Relaxed crystal structures

LaPtCd2 (Cmcm), relaxed in r2SCAN+rVV10:
{"group": "Cmcm", "cell": {"a": 4.271, "b": 10.062, "c": 8.537}, "sites": [["La", "4c", 0, 0.0658, 0.25], ["Pt", "4c", 0, 0.7785, 0.25], ["Cd", "8f", 0, 0.3552, 0.0471]]}

LaCdSb2 (P4/nmm), relaxed in r2SCAN+rVV10:
{"group": "P4/nmm", "origin": 2, "cell": {"a": 4.459, "c": 11.158}, "sites": [["La", "2c", 0.25, 0.25, 0.2196], ["Cd", "2b", 0.75, 0.25, 0.5], ["Sb", "2a", 0.75, 0.25, 0], ["Sb", "2c", 0.25, 0.25, 0.6829]]}

LaBr3 (P63/m), relaxed in r2SCAN+rVV10:
{"group": "P6_3/m", "cell": {"a": 7.957, "c": 4.514}, "sites": [["La", "2c", "1/3", "2/3", 0.25], ["Br", "6h", 0.3839, 0.2981, 0.25]]}

LaBr2Cl (P21/m), relaxed in r2SCAN+rVV10:
{"group": "P2_1/m", "cell": {"a": 7.75, "b": 4.456, "c": 7.573, "beta": 116.63}, "sites": [["La", "2e", 0.3325, 0.25, 0.6643], ["Cl", "2e", 0.4116, 0.25, 0.3167], ["Br", "2e", 0.7071, 0.25, 0.0725], ["Br", "2e", 0.9106, 0.25, 0.626]]}

LaI2Cl (I4/m), relaxed in r2SCAN+rVV10:
{"group": "I4/m", "cell": {"a": 16.28, "c": 4.574}, "sites": [["La", "8h", 0.1396, 0.6426, 0], ["Cl", "8h", 0.9609, 0.5996, 0], ["I", "8h", 0.2536, 0.4608, 0], ["I", "8h", 0.2134, 0.8397, 0]]}

LaI2Cl (I4/m), relaxed in r2SCAN:
{"group": "I4/m", "cell": {"a": 16.487, "c": 4.591}, "sites": [["La", "8h", 0.1395, 0.6419, 0], ["Cl", "8h", 0.9612, 0.6003, 0], ["I", "8h", 0.2517, 0.4593, 0], ["I", "8h", 0.2151, 0.8393, 0]]}

LaHI2 (P63/mmc), relaxed in r2SCAN+rVV10:
{"group": "P6_3/mmc", "cell": {"a": 4.214, "c": 15.625}, "sites": [["La", "2c", "1/3", "2/3", 0.25], ["H", "2b", 0, 0, 0.25], ["I", "4f", "1/3", "2/3", 0.6103]]}

LaI2Cl (Cmcm), relaxed in r2SCAN+rVV10:
{"group": "Cmcm", "cell": {"a": 4.493, "b": 23.17, "c": 33.028}, "sites": [["La", "8f", 0, 0.0026, 0.0999], ["La", "8f", 0, 0.6412, 0.9984], ["La", "4c", 0, 0.4971, 0.25], ["Cl", "8f", 0, 0.0691, 0.0209], ["Cl", "8f", 0, 0.5299, 0.9505], ["Cl", "4c", 0, 0.9232, 0.25], ["I", "8f", 0, 0.8536, 0.0756], ["I", "8f", 0, 0.6077, 0.1022], ["I", "8f", 0, 0.4362, 0.1578], ["I", "8f", 0, 0.0683, 0.1936], ["I", "8f", 0, 0.2232, 0.0442]]}

LaI2Br (Cmcm), relaxed in r2SCAN+rVV10:
{"group": "Cmcm", "cell": {"a": 4.451, "b": 24.358, "c": 34.202}, "sites": [["La", "8f", 0, 0.0122, 0.1052], ["La", "8f", 0, 0.6481, 0.9934], ["La", "4c", 0, 0.5011, 0.25], ["Br", "8f", 0, 0.0725, 0.0207], ["Br", "8f", 0, 0.5303, 0.9468], ["Br", "4c", 0, 0.9209, 0.25], ["I", "8f", 0, 0.8471, 0.076], ["I", "8f", 0, 0.6098, 0.1058], ["I", "8f", 0, 0.4449, 0.159], ["I", "8f", 0, 0.0695, 0.196], ["I", "8f", 0, 0.2211, 0.0424]]}

LaI2Cl (Cmcm), relaxed in r2SCAN+rVV10:
{"group": "Cmcm", "cell": {"a": 4.283, "b": 13.728, "c": 9.89}, "sites": [["La", "4c", 0, 0.2386, 0.25], ["I", "8f", 0, 0.1365, 0.5622], ["Cl", "4c", 0, 0.6066, 0.25]]}

LaI2Cl (P21/m), relaxed in r2SCAN+rVV10:
{"group": "P2_1/m", "cell": {"a": 8.285, "b": 4.553, "c": 7.859, "beta": 112.94}, "sites": [["La", "2e", 0.3349, 0.25, 0.6594], ["Cl", "2e", 0.4391, 0.25, 0.3347], ["I", "2e", 0.7119, 0.25, 0.0574], ["I", "2e", 0.9053, 0.25, 0.6378]]}

LaI2F (I4/m), relaxed in r2SCAN+rVV10:
{"group": "I4/m", "cell": {"a": 16.83, "c": 4.146}, "sites": [["La", "8h", 0.1277, 0.5976, 0], ["F", "8h", 0.9764, 0.5879, 0], ["I", "8h", 0.2338, 0.4372, 0], ["I", "8h", 0.2311, 0.8637, 0]]}

LaCl2F (I4/m), relaxed in r2SCAN+rVV10:
{"group": "I4/m", "cell": {"a": 13.744, "c": 4.128}, "sites": [["La", "8h", 0.1364, 0.6367, 0], ["F", "8h", 0.9619, 0.5995, 0], ["Cl", "8h", 0.2518, 0.4607, 0], ["Cl", "8h", 0.2146, 0.8397, 0]]}
